Relaxed surfaces of KTe4Zr30N10Ge6Si2 (Amm2)

Miller indices refer to the conventional cell with roughly a = 3.5 Å, b = 66.3 Å, c = 8.6 Å. A slab's termination, or an adsorbate's site, needn't be the most stable one. Unless it was free, the lattice is the bulk crystal's, which may come from another functional.

A (133) slab (30 Ge, 5 K, 50 N, 10 Si, 20 Te and 150 Zr atoms), relaxed in r2SCAN with the first 109 atoms held:
265
Lattice="13.6376 0 0 -2.7146 33.3751 0 0 0 27.8036" pbc="T T F"
N 1.705 5.492 11.671
N 9.871 16.704 11.654
Zr 9.593 20.823 11.724
Zr 7.145 22.933 11.72
Ge -1.042 13.914 11.932
Si 5.777 13.856 11.926
Zr 3.348 15.228 11.871
Zr 1.406 12.543 12.01
Zr 11.229 4.9 12.145
Zr 8.779 6.937 12.132
Zr 0.327 27.108 12.141
N 8.503 11.074 12.206
N 3.052 22.224 12.208
Zr -2.081 29.216 12.185
Zr 8.207 15.189 12.254
Zr 5.777 17.288 12.271
Zr 1.967 9.604 12.408
Ge 4.409 8.265 12.483
Ge 11.227 8.254 12.48
Zr 2.731 29.195 12.512
Te 7.146 30.685 12.5
Te 0.325 30.985 12.528
Zr 0.039 6.902 12.562
N 7.111 5.373 12.722
Zr -1.042 21.5 12.694
Zr 10.154 23.624 12.699
Zr 6.851 9.561 12.821
Zr 4.409 11.686 12.826
N 1.684 16.593 12.761
N 9.892 27.8 12.795
K 9.564 33.263 12.938
Te 3.04 2.201 12.99
Te 9.86 2.502 13.022
Zr 0.633 4.004 13.005
Ge -1.041 24.921 13.039
Ge 5.776 24.932 13.038
Zr 3.328 26.293 12.959
Zr 1.4 23.584 13.112
Zr 11.228 15.898 13.25
Zr 5.445 3.959 13.33
N 0.316 10.964 13.313
Zr 8.799 17.997 13.267
N 8.503 22.111 13.315
Zr 3.042 6.078 13.381
Zr 8.226 26.241 13.388
Zr 5.778 28.286 13.378
Zr 1.962 20.644 13.511
Ge 4.409 19.272 13.589
Si 11.228 19.33 13.595
Zr 0.02 17.958 13.65
Zr 9.86 10.253 13.801
Zr 7.412 12.363 13.797
N 1.66 27.708 13.848
N 12.607 5.269 13.885
N 7.135 16.482 13.868
Zr 6.857 20.6 13.938
Zr 4.409 22.711 13.935
Si 3.041 13.633 14.14
Ge 9.86 13.691 14.146
Zr 0.612 15.005 14.085
Zr 12.308 12.321 14.224
Zr 6.043 6.714 14.346
Zr 8.493 4.678 14.36
N 5.767 10.851 14.42
N 0.316 22.001 14.422
Zr 11.228 26.886 14.355
Zr 8.82 28.993 14.399
Zr 5.471 14.967 14.468
Zr 3.041 17.066 14.485
Zr 12.869 9.381 14.622
Ge 1.673 8.043 14.697
Ge 8.491 8.032 14.694
Zr -0.005 28.973 14.726
Te 4.41 30.462 14.714
Te -2.411 30.763 14.742
Zr 10.94 6.679 14.776
N 4.375 5.15 14.936
Zr 9.86 21.277 14.909
Zr 7.418 23.402 14.913
Zr 4.115 9.339 15.035
Zr 1.673 11.464 15.04
N -1.052 16.371 14.975
N 7.156 27.578 15.009
Te 0.304 1.979 15.204
Te 7.124 2.279 15.236
Zr 11.535 3.781 15.219
Zr 0.592 26.07 15.173
K 6.828 33.04 15.153
Zr -1.336 23.361 15.326
Ge 3.04 24.71 15.252
Ge 9.86 24.698 15.253
Zr 2.709 3.736 15.544
N 11.217 10.741 15.527
Zr 8.492 15.675 15.464
Zr 6.063 17.774 15.481
N 5.766 21.889 15.529
Zr 0.306 5.855 15.595
Zr 5.489 26.019 15.602
Zr 3.042 28.063 15.592
Zr -0.775 20.421 15.725
Ge 1.673 19.05 15.803
Si 8.492 19.108 15.809
Zr 10.921 17.736 15.864
Zr 7.124 10.03 16.015
Zr 4.676 12.14 16.011
N 9.871 5.047 16.099
N 4.399 16.259 16.082
Zr 1.673 22.488 16.149
N -1.076 27.485 16.062
Te -0.836 30.679 7.676
K 0.003 0.364 8.205
N 8.213 22.706 8.211
Te 1.888 3.445 8.299
Zr 4.316 22.038 8.431
Zr 1.673 23.83 8.411
Ge 4.247 25.053 8.413
Ge 11.074 25.664 8.466
Zr 8.474 26.846 8.672
Zr 6.814 24.054 8.793
N 1.411 27.965 8.757
Zr 3.033 16.297 8.958
Zr 0.381 18.288 9.032
Zr 11.195 28.561 8.957
Si 3.041 19.632 9.066
Ge 9.977 19.628 9.099
Zr 7.441 21.07 9.113
Zr 0.003 26.538 9.05
N 0.224 22.536 9.153
Zr 5.37 18.384 9.371
Zr 9.852 23.209 9.381
Zr 1.648 10.607 9.533
Zr -1.001 12.613 9.539
Ge 1.647 13.963 9.502
Zr -1.315 21.03 9.618
Si 8.561 14.192 9.686
Zr 5.977 15.396 9.713
N -1.069 16.934 9.705
N 7.076 28.054 9.651
K 3.811 0.195 9.812
Zr 3.057 27.31 9.806
Zr 0.585 29.424 9.84
Te 3.264 30.733 9.816
N 4.155 5.913 9.902
Zr 0.298 5.245 9.959
Zr 11.205 7.034 10.028
Ge 0.204 8.209 9.955
Zr 4.075 12.837 9.952
Zr 8.499 17.453 10.044
N 5.779 22.436 10.016
Zr 11.018 15.445 10.13
Ge 7.209 8.613 10.16
Zr 4.629 9.843 10.244
N 11.186 11.291 10.244
Te 10.062 30.877 10.268
Te 5.977 2.952 10.384
Zr 2.755 7.267 10.45
Zr 1.732 21.612 10.457
Zr -0.801 23.863 10.497
Zr 5.593 29.318 10.458
Zr 7.134 11.932 10.626
N 4.366 16.826 10.593
N -1.025 28.001 10.55
Zr 3.313 4.273 10.675
N 9.789 5.62 10.702
Zr 9.65 9.809 10.701
Zr 6.002 26.449 10.738
Te 12.747 2.781 10.81
Ge 8.52 25.118 10.801
Ge 1.712 25.169 10.814
Zr 0.406 16.017 11.003
Zr 4.112 23.772 10.959
Zr 5.792 6.334 11.084
N 3.024 11.209 11.118
Zr 11.49 18.246 11.056
N 11.213 22.335 11.056
Zr 10.941 26.469 11.201
Zr 8.567 28.557 11.175
Zr 8.314 4.212 11.262
Zr 4.707 20.815 11.267
Ge 7.177 19.44 11.371
Si 0.288 19.569 11.392
Zr 12.701 10.357 11.52
Zr 10.102 12.643 11.549
Zr 2.705 18.2 11.461
N 4.36 27.896 11.63
K 1.707 33.051 15.171
Zr 4.188 20.34 16.162
Zr 11.546 14.776 16.255
Zr 9.563 12.111 16.443
Si 0.336 13.398 16.352
Ge 7.099 13.521 16.372
Zr 3.305 6.5 16.517
Zr 5.729 4.455 16.603
N 11.272 21.766 16.604
Zr 8.395 26.485 16.575
Zr 6.121 28.745 16.567
N 3.051 10.626 16.668
Zr 2.778 14.712 16.679
Zr 0.232 16.956 16.745
Zr 10.164 9.181 16.81
Zr 8.171 6.501 16.939
Ge 12.605 7.841 16.92
Ge 5.71 7.881 16.903
Zr 10.868 28.718 16.852
Zr 7.153 21.047 17.108
Zr 4.588 23.157 17.093
N 4.512 27.292 17.12
N 1.653 4.934 17.157
N 9.878 16.136 17.159
Te 8.337 30.574 17.207
Zr 1.445 9.071 17.271
Zr 12.526 11.343 17.293
Te 1.484 30.094 17.284
Zr 8.818 3.617 17.391
Zr 11.366 25.843 17.399
N 3.116 21.639 17.524
Zr 9.706 23.112 17.48
Zr 3.298 17.522 17.586
Ge 7.105 24.173 17.648
Ge 0.245 24.59 17.634
Te 11.033 1.681 17.652
Zr -0.069 3.553 17.654
N 8.489 10.538 17.732
Zr 0.357 27.489 17.746
Zr 5.777 15.466 17.776
Zr 10.222 20.166 17.813
Zr 2.912 25.803 17.76
Te 4.198 2.142 17.865
Zr 11.074 5.856 17.884
N 1.725 16.045 18.017
Si 5.664 18.889 18.016
Zr 1.928 11.921 18.113
Zr 8.223 17.535 18.059
N 9.824 27.346 18.056
N 7.222 4.948 18.211
Ge -1 19.024 18.248
Zr 1.655 20.313 18.219
Zr 4.407 9.791 18.343
Zr -1 22.191 18.268
Zr 8.829 14.57 18.425
N 0.402 10.433 18.586
Zr 6.84 11.87 18.632
Ge 4.27 13.279 18.645
Zr 3.736 28.586 18.645
Zr 0.477 6.239 18.723
Si 11.297 13.433 18.721
Zr 0.296 14.683 18.716
Zr 5.775 26.284 18.68
Zr 3.081 4.632 18.813
Zr 11.315 16.577 18.751
Zr 7.446 8.91 18.942
Zr 8.151 28.257 18.92
N 7.423 15.899 18.984
N 12.524 4.675 19.104
Zr 5.616 6.284 19.139
Ge 2.956 7.46 19.207
Zr 12.623 9.104 19.328
Zr 9.966 11.025 19.29
Zr 6.453 3.403 19.476
Ge 10.01 8.046 19.506
N 6.045 10.247 19.538
Zr 10.888 3.61 19.786
Zr 8.558 5.692 19.874
Te 5.745 28.262 20.785
Te 8.474 3.385 21.622

A (001) slab (18 Ge, 3 K, 30 N, 6 Si, 12 Te and 90 Zr atoms), relaxed in r2SCAN with the first 53 atoms held:
159
Lattice="3.5268 0 0 0 66.4156 0 0 0 26.821" pbc="T T F"
Te 1.763 2.307 12.082
Zr 1.763 6.204 12.085
Ge 0 8.29 12.085
Zr 0 11.728 12.084
Si 1.763 13.797 12.085
Zr 1.763 17.247 12.085
Ge 0 19.353 12.084
Zr 0 22.808 12.085
Ge 1.763 24.929 12.083
Zr 1.763 28.3 12.086
Te 0 30.599 12.085
Te 0 35.817 12.085
Zr 1.763 38.116 12.086
Ge 1.763 41.487 12.083
Zr 0 43.607 12.085
Ge 0 47.063 12.084
Zr 1.763 49.169 12.085
Si 1.763 52.619 12.085
Zr 0 54.687 12.084
Ge 0 58.125 12.085
Zr 1.763 60.212 12.085
Te 1.763 64.109 12.082
Zr 0 4.09 13.727
K 1.763 33.208 13.749
Zr 0 62.326 13.727
Zr 1.763 9.613 13.786
Zr 0 15.157 13.767
Zr 1.763 20.709 13.795
Zr 0 26.266 13.796
Zr 0 40.149 13.796
Zr 1.763 45.707 13.795
Zr 0 51.259 13.767
Zr 1.763 56.802 13.786
N 1.763 5.436 14.198
N 0 11.057 14.236
N 1.763 16.604 14.236
N 0 22.15 14.235
N 0 44.266 14.235
N 1.763 49.812 14.236
N 0 55.359 14.236
N 1.763 60.98 14.198
N 1.763 27.758 14.27
N 1.763 38.657 14.27
Zr 0 6.933 14.674
Zr 1.763 12.498 14.676
Zr 0 18.051 14.705
Zr 1.763 23.594 14.685
Zr 0 29.106 14.739
Zr 0 37.31 14.739
Zr 1.763 42.822 14.685
Zr 0 48.364 14.705
Zr 1.763 53.917 14.676
Zr 0 59.483 14.674
Te 1.763 29.765 7.237
Te 1.763 36.651 7.237
Ge 0 24.825 7.697
Ge 0 41.591 7.697
Te 0 2.842 7.752
Ge 1.763 8.315 7.755
Ge 0 13.876 7.759
Si 1.763 19.416 7.848
Si 1.763 47 7.848
Ge 0 52.54 7.759
Ge 1.763 58.101 7.755
Te 0 63.574 7.752
Zr 1.763 5.106 7.881
Zr 0 10.419 7.89
Zr 1.763 15.964 7.899
Zr 0 21.425 7.895
Zr 1.763 26.886 7.888
Zr 1.763 39.529 7.888
Zr 0 44.991 7.895
Zr 1.763 50.452 7.899
Zr 0 55.997 7.89
Zr 1.763 61.309 7.881
K 1.763 0 9.277
Zr 1.763 23.591 9.444
Zr 0 29.106 9.437
Zr 0 37.31 9.437
Zr 1.763 42.825 9.444
Zr 0 7.017 9.486
Zr 1.763 12.542 9.462
Zr 0 18.083 9.451
Zr 0 48.332 9.451
Zr 1.763 53.874 9.462
Zr 0 59.398 9.486
N 0 11.055 9.933
N 1.763 16.582 9.945
N 0 22.13 9.938
N 1.763 27.72 9.94
N 1.763 38.696 9.94
N 0 44.285 9.938
N 1.763 49.834 9.945
N 0 55.361 9.933
N 1.763 5.474 9.966
N 1.763 60.942 9.966
Zr 0 4.136 10.443
Zr 1.763 9.644 10.397
Zr 0 15.164 10.412
Zr 1.763 20.715 10.398
Zr 0 26.257 10.372
Zr 0 40.159 10.372
Zr 1.763 45.701 10.398
Zr 0 51.252 10.412
Zr 1.763 56.772 10.397
Zr 0 62.279 10.443
Zr 1.763 26.897 16.337
Zr 1.763 39.518 16.337
Te 0 2.611 16.384
Zr 1.763 4.962 16.385
Ge 1.763 8.207 16.428
Zr 0 10.369 16.377
Ge 0 13.802 16.419
Zr 1.763 15.931 16.365
Si 1.763 19.367 16.411
Zr 0 21.466 16.38
Ge 0 24.81 16.442
Te 1.763 30.916 16.394
Te 1.763 35.499 16.394
Ge 0 41.606 16.442
Zr 0 44.95 16.38
Si 1.763 47.049 16.411
Zr 1.763 50.485 16.365
Ge 0 52.613 16.419
Zr 0 56.046 16.377
Ge 1.763 58.209 16.428
Zr 1.763 61.453 16.385
Te 0 63.805 16.384
Zr 0 28.989 17.851
Zr 0 37.427 17.851
Zr 1.763 12.432 18.125
Zr 0 18.008 18.07
Zr 0 48.408 18.07
Zr 1.763 53.983 18.125
K 1.763 0 18.157
Zr 0 6.911 18.184
Zr 1.763 23.523 18.164
Zr 1.763 42.892 18.164
Zr 0 59.504 18.184
N 1.763 27.712 18.512
N 1.763 38.704 18.512
N 0 10.967 18.617
N 1.763 16.495 18.603
N 0 22.046 18.629
N 0 44.37 18.629
N 1.763 49.921 18.603
N 0 55.448 18.617
N 1.763 5.363 18.712
N 1.763 61.052 18.712
Zr 0 4.101 18.834
Zr 0 62.315 18.834
Zr 1.763 9.588 18.897
Zr 0 15.16 18.889
Zr 1.763 20.656 18.868
Zr 0 26.292 18.886
Zr 0 40.124 18.886
Zr 1.763 45.76 18.868
Zr 0 51.256 18.889
Zr 1.763 56.827 18.897

A (171) slab (24 Ge, 4 K, 40 N, 8 Si, 16 Te and 120 Zr atoms), relaxed in r2SCAN with the first 78 atoms held:
212
Lattice="9.2995 0 0 0.0315 35.1171 0 0 0 27.9005" pbc="T T F"
Zr 2.485 23.699 11.73
Zr 5.342 31.781 11.717
Te 9.11 3.732 11.764
Zr 8.023 16.982 11.82
N 2.501 6.679 11.929
Zr 3.155 29.454 11.984
Ge 0.477 9.625 12.065
Ge 5.129 9.635 12.069
Zr 8.718 22.759 12.093
N 3.138 12.518 12.198
Ge 1.148 15.428 12.336
Si 5.798 15.373 12.317
Zr 0.088 28.546 12.358
N 3.807 18.293 12.459
Zr 7.525 8.032 12.556
Si 1.817 21.212 12.6
Ge 6.466 21.157 12.581
N 4.476 24.069 12.72
Zr 8.195 13.826 12.824
Ge 2.486 26.95 12.848
Zr 4.461 7.131 12.934
Ge 7.133 26.962 12.851
N 5.11 29.92 12.992
K 0.682 0.529 13.056
Zr 8.891 19.604 13.098
Zr 2.266 4.817 13.202
Zr 5.129 12.886 13.187
Te 7.804 32.853 13.153
Te 3.152 33.139 13.251
N 6.416 6.145 13.442
Zr 2.885 10.566 13.432
Zr 5.798 18.635 13.439
Zr 0.242 25.378 13.35
Zr 0.96 31.114 13.619
N 7.119 11.986 13.74
Zr 3.572 16.336 13.699
Zr 6.466 24.425 13.705
Zr 1.394 7.618 13.787
Zr 7.136 30.149 13.949
N 7.788 17.762 14.002
Zr 4.214 22.121 13.952
Zr 8.442 5.375 14.056
Zr 2.062 13.404 14.052
Zr 4.881 27.915 14.218
Zr 9.11 11.099 14.298
Zr 2.704 19.189 14.304
N 8.456 23.537 14.262
Zr 5.311 4.399 14.378
Zr 0.479 16.889 14.564
Zr 3.391 24.959 14.571
N 9.157 29.367 14.556
Zr 6.034 10.146 14.653
Te 3.121 2.385 14.751
Zr 1.148 22.638 14.816
Zr 4.005 30.72 14.803
Te 7.773 2.671 14.85
Zr 6.685 15.921 14.906
N 1.163 5.618 15.015
Zr 1.817 28.393 15.07
Ge 3.791 8.574 15.155
Ge 8.439 8.563 15.151
Zr 7.381 21.698 15.179
N 1.8 11.456 15.284
Si 4.46 14.312 15.403
Ge 9.109 14.367 15.422
Zr 8.05 27.484 15.444
N 2.47 17.232 15.545
Zr 6.187 6.971 15.642
Ge 5.128 20.096 15.667
Si 0.479 20.151 15.686
N 3.138 23.008 15.806
Zr 6.858 12.764 15.91
Ge 1.148 25.889 15.934
Ge 5.796 25.9 15.937
Zr 3.123 6.07 16.019
N 3.772 28.858 16.077
K 8.675 34.585 16.142
Zr 7.553 18.542 16.184
Zr 2.03 8.004 8.076
Zr 4.729 15.384 8.133
Zr 6.756 24.219 8.088
Te 5.734 5.223 8.242
Zr 7.375 29.963 8.235
Te 1.351 5.149 8.281
Zr 2.385 13.505 8.303
N 1.188 19.497 8.269
Zr 8.148 6.534 8.465
Zr 3.12 18.951 8.513
Zr 5.286 21.285 8.451
N 1.834 25.315 8.494
Zr 3.779 24.763 8.623
Zr 6.041 27.14 8.633
Zr 8.688 12.194 8.698
Ge 6.526 10.671 8.834
Ge 1.844 10.793 8.776
N 2.501 31.176 8.778
Zr 0.019 17.955 8.881
Zr 4.467 30.624 8.916
Zr 6.907 32.728 8.888
Ge 2.385 16.351 9.009
Si 7.134 16.301 9.09
Zr 0.648 23.784 9.126
N 3.692 7.743 9.155
N 4.373 13.602 9.21
Ge 7.837 21.966 9.227
K 2.274 1.744 9.329
Zr 1.338 29.605 9.382
Zr 8.818 9.196 9.549
N 5.074 19.416 9.488
Si 3.082 22.297 9.469
Ge 8.531 27.876 9.573
Ge 3.742 28.087 9.61
Te 4.537 33.959 9.589
N 5.773 25.139 9.726
Te 0.047 33.971 9.735
Zr 5.698 8.208 9.759
Zr 0.096 14.851 9.873
Zr 0.881 20.608 10.017
N 6.445 30.919 10.012
Zr 3.533 5.875 10.168
Zr 6.39 13.885 10.184
Zr 1.563 26.414 10.239
Zr 4.22 11.656 10.271
N 7.717 7.276 10.405
Zr 7.052 19.644 10.418
Zr 2.255 32.235 10.481
Zr 4.92 17.358 10.586
N 8.431 13.008 10.719
Zr 7.783 25.511 10.695
Zr 2.694 8.765 10.839
N 9.116 18.775 10.918
Zr 5.549 23.151 10.862
Zr 8.507 31.253 10.914
Zr 0.494 6.474 10.965
Zr 3.365 14.495 11.076
Zr 6.238 28.969 11.12
Zr 1.174 12.138 11.215
N 0.468 24.581 11.182
Zr 6.629 5.478 11.256
Zr 3.985 20.264 11.274
Zr 1.859 17.899 11.48
Zr 4.688 26.027 11.456
N 1.211 30.428 11.468
Te 4.524 3.403 11.555
Zr 7.371 11.19 11.574
Zr 0.94 3.724 16.302
Zr 3.755 11.87 16.261
Te 6.454 31.718 16.362
N 5.082 5.088 16.528
Zr 1.603 9.499 16.48
Zr 4.432 17.605 16.527
Zr 8.214 24.291 16.45
Te 1.745 32.098 16.454
Zr 2.276 15.253 16.672
N 5.787 10.977 16.831
Zr 5.105 23.356 16.801
Zr 8.943 29.999 16.767
Zr 0.037 6.572 16.885
Zr 2.899 21.015 16.918
N 6.48 16.742 17.024
Zr 7.084 4.25 17.099
Zr 5.781 28.988 17.058
Zr 0.702 12.387 17.176
Zr 3.58 26.743 17.171
Zr 7.845 10.094 17.309
N 7.17 22.452 17.309
Zr 1.382 18.113 17.448
Zr 4.027 3.292 17.524
Zr 8.521 15.881 17.589
Zr 2.079 23.925 17.646
N 7.855 28.199 17.612
Zr 4.738 9.157 17.757
Zr 5.486 14.907 17.832
Zr 2.739 29.625 17.854
N 9.148 4.62 17.988
Zr 9.246 21.555 17.979
Zr 6.111 20.584 18.153
Te 1.746 1.473 18.342
N 0.525 10.326 18.264
Zr 0.571 27.276 18.261
K 4.21 33.854 18.259
Te 6.298 1.608 18.37
Ge 2.557 7.466 18.392
Ge 7.038 7.772 18.492
N 1.244 16.153 18.527
Zr 6.755 26.275 18.472
Zr 4.969 5.94 18.598
Si 3.23 13.378 18.621
N 1.962 22.025 18.643
Ge 7.771 13.455 18.748
Si 8.368 19.127 18.827
Zr 5.552 11.828 18.871
N 2.586 27.761 18.852
Zr 6.253 17.576 19.045
Ge 3.795 18.995 18.969
Zr 1.828 4.953 19.086
Zr 8.748 2.816 19.151
N 3.779 4.366 19.21
Zr 2.487 10.835 19.238
Ge 4.422 24.673 19.247
Ge 9.04 24.802 19.179
Zr 0.268 8.47 19.294
Zr 6.886 23.249 19.3
Zr 3.227 16.317 19.406
N 4.417 10.269 19.492
Zr 0.965 14.325 19.579
Zr 3.71 21.978 19.64
Zr 7.423 28.931 19.558
Zr 8.196 5.603 19.713
Te 4.923 30.326 19.75
Te 0.527 30.276 19.768
Zr 4.243 27.473 19.936

A (160) slab (24 Ge, 4 K, 40 N, 8 Si, 16 Te and 120 Zr atoms), relaxed in r2SCAN with the first 79 atoms held:
212
Lattice="8.6048 0 0 4.3024 34.8525 0 0 0 28.5768" pbc="T T F"
Te 2.65 1.663 11.841
Ge 2.652 7.899 11.977
Si 2.652 13.681 11.968
Ge 2.652 19.51 11.975
Ge 11.255 25.358 11.987
Te 11.257 31.296 12.028
Zr 6.956 4.141 12.63
Zr 6.954 9.909 12.617
Zr 6.954 15.743 12.625
Zr 6.954 21.537 12.62
Zr 6.955 27.336 12.617
N 4.765 4.644 12.791
N 9.139 4.657 12.795
N 4.803 10.535 12.817
N 9.105 10.536 12.817
N 4.803 16.356 12.82
N 9.106 16.356 12.821
N 4.803 22.175 12.824
N 9.105 22.176 12.824
N 4.837 28.054 12.846
N 9.068 28.067 12.85
Zr 2.652 5.375 13.024
Zr 2.652 11.175 13.021
Zr 2.652 16.968 13.016
Zr 11.257 22.803 13.024
Zr 11.258 28.57 13.011
Te 6.955 1.415 13.613
Ge 6.952 7.353 13.654
Ge 6.954 13.201 13.666
Si 6.954 19.03 13.673
Ge 6.955 24.812 13.664
Te 6.952 31.048 13.8
Zr 1.004 2.838 14.066
Zr 4.294 2.826 14.062
Zr 4.353 8.624 14.059
Zr 9.555 8.625 14.059
Zr 4.334 14.441 14.061
Zr 9.574 14.441 14.061
Zr 4.363 20.267 14.067
Zr 9.545 20.267 14.067
Zr 4.364 26.097 14.074
Zr 9.544 26.105 14.076
K 4.316 33.247 14.501
Zr 5.241 5.535 14.925
Zr 8.666 5.543 14.928
Zr 5.243 11.373 14.935
Zr 8.665 11.374 14.935
Zr 5.272 17.199 14.94
Zr 8.636 17.199 14.94
Zr 5.252 23.015 14.942
Zr 8.656 23.016 14.943
Zr 5.306 28.803 14.936
Zr 8.596 28.815 14.939
Te 2.65 0.592 15.201
Ge 2.652 6.828 15.337
Si 2.652 12.611 15.329
Ge 2.652 18.439 15.335
Ge 11.255 24.288 15.348
Te 11.257 30.225 15.389
Zr 6.956 3.071 15.991
Zr 6.954 8.838 15.977
Zr 6.954 14.673 15.986
Zr 6.954 20.466 15.981
Zr 6.955 26.265 15.978
N 0.535 3.586 16.155
N 4.765 3.574 16.151
N 4.803 9.464 16.177
N 9.105 9.465 16.177
N 4.803 15.285 16.181
N 9.106 15.285 16.181
N 4.803 21.105 16.184
N 9.105 21.106 16.185
N 4.837 26.984 16.207
N 9.068 26.996 16.211
Zr 2.652 4.305 16.384
Zr 2.652 10.104 16.381
Zr 2.652 15.898 16.376
Zr 11.257 21.732 16.384
Zr 11.258 27.5 16.371
K 8.414 3.801 6.572
Te 11.291 31.388 7.443
Te 2.698 3.629 8.216
Zr 5.186 7.534 8.412
Zr 8.709 7.563 8.436
Zr 5.202 13.351 8.437
Zr 8.706 13.351 8.437
Zr 5.219 24.996 8.439
Zr 8.693 25 8.44
Zr 5.383 30.621 8.362
Zr 8.569 30.687 8.424
Ge 2.657 8.779 8.46
Si 2.651 14.53 8.54
Zr 5.251 19.201 8.475
Zr 8.658 19.201 8.475
Ge 2.652 20.365 8.465
Ge 11.26 26.263 8.49
Zr 6.955 11 9.337
Zr 6.956 22.617 9.343
Zr 6.969 28.315 9.323
Zr 6.954 16.823 9.353
Zr 6.942 5.313 9.465
N 4.832 5.813 9.596
N 9.062 5.801 9.568
N 4.839 11.626 9.568
N 9.07 11.626 9.568
N 4.839 17.447 9.579
N 9.069 17.448 9.579
N 4.833 23.258 9.566
N 9.077 23.261 9.567
N 4.886 29.063 9.614
N 9.04 29.088 9.63
Zr 11.271 29.493 9.642
Zr 2.645 6.314 9.711
Zr 2.652 17.947 9.737
Zr 2.651 12.142 9.754
Zr 11.258 23.803 9.755
Te 6.963 2.525 9.952
Ge 6.937 8.466 10.244
Te 6.927 32.266 10.163
K 12.44 34.092 10.191
Ge 6.954 14.303 10.251
Si 6.955 20.145 10.291
Ge 6.957 25.869 10.289
Zr 4.339 9.674 10.637
Zr 9.566 9.671 10.638
Zr 4.353 21.306 10.641
Zr 9.557 21.307 10.641
Zr 0.985 3.937 10.684
Zr 4.318 3.934 10.685
Zr 4.325 15.478 10.653
Zr 9.583 15.478 10.653
Zr 4.357 27.114 10.677
Zr 9.56 27.124 10.68
Zr 5.323 29.872 11.63
Zr 8.584 29.885 11.646
Zr 5.242 6.641 11.679
Zr 8.661 6.641 11.676
Zr 5.242 12.441 11.651
Zr 8.666 12.44 11.651
Zr 5.275 18.264 11.661
Zr 8.634 18.264 11.661
Zr 5.249 24.061 11.658
Zr 8.661 24.062 11.659
Ge 6.954 6.306 16.98
Ge 6.954 12.132 17.014
Si 6.954 17.955 17.005
Ge 6.953 23.732 17.017
Zr 0.944 7.588 17.339
Zr 4.363 7.587 17.338
Zr 4.332 13.377 17.34
Zr 9.577 13.377 17.34
Zr 4.364 19.196 17.346
Zr 9.544 19.197 17.346
Zr 4.352 24.989 17.336
Zr 9.55 24.995 17.336
Te 6.925 29.927 17.297
Te 6.974 0.396 17.36
Zr 1.031 1.799 17.4
Zr 4.284 1.782 17.388
Zr 5.24 4.564 18.286
Zr 8.682 4.572 18.29
Zr 5.282 16.162 18.343
Zr 8.627 16.162 18.343
Zr 5.256 10.337 18.362
Zr 8.654 10.338 18.363
Zr 5.265 21.958 18.36
Zr 8.64 21.959 18.359
Zr 5.258 27.681 18.356
Zr 8.631 27.689 18.362
Ge 2.655 5.799 18.695
Si 2.652 11.498 18.712
Ge 2.651 17.339 18.749
K 4.216 32.128 18.729
Ge 11.252 23.157 18.759
Te 6.964 34.289 18.921
Te 11.236 29.081 18.979
Zr 6.956 7.829 19.239
Zr 6.954 19.489 19.236
Zr 6.954 13.694 19.258
Zr 6.948 25.292 19.284
N 0.614 2.625 19.399
N 4.723 2.604 19.384
N 4.777 8.383 19.433
N 9.135 8.385 19.434
N 4.767 14.195 19.42
N 9.141 14.196 19.42
N 4.768 20.004 19.43
N 9.139 20.005 19.43
N 4.747 25.796 19.432
N 9.147 25.804 19.43
Zr 6.973 2.424 19.564
Zr 2.652 14.819 19.647
Zr 11.252 26.323 19.621
Zr 2.673 3.374 19.702
Zr 2.654 9.025 19.655
Zr 2.651 20.624 19.663
Ge 6.959 5.357 20.481
Ge 6.954 11.28 20.537
Zr 4.357 12.443 20.525
Zr 9.552 12.444 20.525
Si 6.954 17.105 20.456
Ge 6.951 22.81 20.54
Zr 4.303 1.039 20.646
Zr 0.925 6.644 20.561
Zr 4.386 6.639 20.558
Zr 4.407 18.28 20.565
Zr 9.5 18.281 20.565
Zr 4.421 24.055 20.58
Zr 9.478 24.06 20.579
Zr 1.065 1.082 20.683
Te 6.942 27.896 20.762
Te 6.994 0.559 21.772
